Relaxed structures: Fm-3m LaTe(100) on I-42m Cu2ZnGeSe4(001)

8 cells of LaTe(100) on 5 of Cu2ZnGeSe4(001), with [010] along [120]; the film is strained by −3.8% and −3.8% in the plane and +0.8% along its normal. The learned potential PET-MAD placed the film on the substrate, for up to three pairs of terminations. DFT then relaxed up to 6 Å on each side of the interface, with the rest of the substrate held and the rest of the film rigid, and the same atoms of each slab alone.

The strained slab of Fm-3m LaTe(100) alone (32 La and 32 Te atoms), relaxed in r2SCAN+rVV10:
64
Lattice="5.5615 11.123 0 -11.123 5.5615 0 0 0 24" pbc="T T F"
Te 1.198 2.531 6.71
Te -4.364 5.312 6.71
Te -0.192 6.702 6.71
Te 3.979 8.092 6.71
Te -5.754 9.483 6.711
Te -1.583 10.873 6.71
Te 2.589 12.264 6.71
Te -2.973 15.044 6.711
La -1.583 3.921 7.324
La 2.588 5.312 7.324
La -7.144 6.702 7.325
La -2.973 8.092 7.324
La 1.198 9.483 7.324
La 5.369 10.873 7.325
La -4.363 12.264 7.324
La -0.192 13.654 7.324
La 1.198 2.53 10.052
La -4.363 5.311 10.051
La -0.192 6.701 10.051
La 3.979 8.092 10.051
La -5.753 9.482 10.052
La -1.582 10.872 10.051
La 2.589 12.263 10.051
La -2.973 15.043 10.052
Te -1.582 3.921 10.511
Te 2.589 5.311 10.511
Te -7.144 6.701 10.511
Te -2.973 8.092 10.511
Te 1.198 9.482 10.511
Te 5.37 10.872 10.511
Te -4.363 12.263 10.511
Te -0.192 13.653 10.511
Te 1.196 2.529 13.529
Te -4.366 5.309 13.529
Te -0.194 6.7 13.529
Te 3.977 8.09 13.529
Te -5.756 9.48 13.529
Te -1.585 10.871 13.529
Te 2.586 12.261 13.529
Te -2.975 15.042 13.529
La -1.584 3.918 13.749
La 2.587 5.308 13.749
La -7.146 6.699 13.749
La -2.974 8.089 13.749
La 1.197 9.479 13.749
La 5.368 10.87 13.749
La -4.365 12.26 13.749
La -0.194 13.651 13.749
La 1.197 2.535 16.628
La -4.364 5.315 16.628
La -0.193 6.706 16.628
La 3.978 8.096 16.628
La -5.755 9.486 16.628
La -1.584 10.877 16.628
La 2.588 12.267 16.628
La -2.974 15.048 16.628
Te -1.584 3.924 17.151
Te 2.587 5.314 17.151
Te -7.146 6.705 17.151
Te -2.975 8.095 17.151
Te 1.197 9.486 17.151
Te 5.368 10.876 17.151
Te -4.365 12.266 17.151
Te -0.194 13.657 17.151
